Relaxed crystal structures

Ag3BiS3 (R3c), relaxed in r2SCAN:
{"group": "R3c", "cell": {"a": 11.268, "c": 8.722}, "sites": [["Ag", "18b", 0.2661, 0.3006, 0.192], ["Bi", "6a", 0, 0, 0.011], ["S", "18b", 0.2254, 0.1053, 0.3542]]}

Li3BiS3 (R3c), relaxed in r2SCAN:
{"group": "R3c", "cell": {"a": 10.877, "c": 8.19}, "sites": [["Li", "18b", 0.2856, 0.3441, 0.192], ["Bi", "6a", 0, 0, -0.0691], ["S", "18b", 0.2397, 0.1145, 0.2806]]}

BiCu3S3 (R3c), relaxed in r2SCAN:
{"group": "R3c", "cell": {"a": 10.702, "c": 8.13}, "sites": [["Cu", "18b", 0.3108, 0.321, 0.165], ["Bi", "6a", 0, 0, 0.0008], ["S", "18b", 0.2408, 0.13, 0.3309]]}

Cu3SbS3 (R3c), relaxed in r2SCAN:
{"group": "R3c", "cell": {"a": 10.539, "c": 8.353}, "sites": [["Cu", "18b", 0.3079, 0.3193, 0.165], ["Sb", "6a", 0, 0, -0.0235], ["S", "18b", 0.2396, 0.1298, 0.3309]]}

Cu3AsS3 (R3c), relaxed in r2SCAN:
{"group": "R3c", "cell": {"a": 10.287, "c": 8.275}, "sites": [["Cu", "18b", 0.3057, 0.3189, 0.165], ["As", "6a", 0, 0, -0.0408], ["S", "18b", 0.23, 0.1234, 0.3307]]}

BiAu3S3 (R3c), relaxed in r2SCAN:
{"group": "R3c", "cell": {"a": 11.063, "c": 9.24}, "sites": [["Au", "18b", 0.221, 0.2791, 0.196], ["Bi", "6a", 0, 0, 0.0238], ["S", "18b", 0.2277, 0.1244, 0.3607]]}
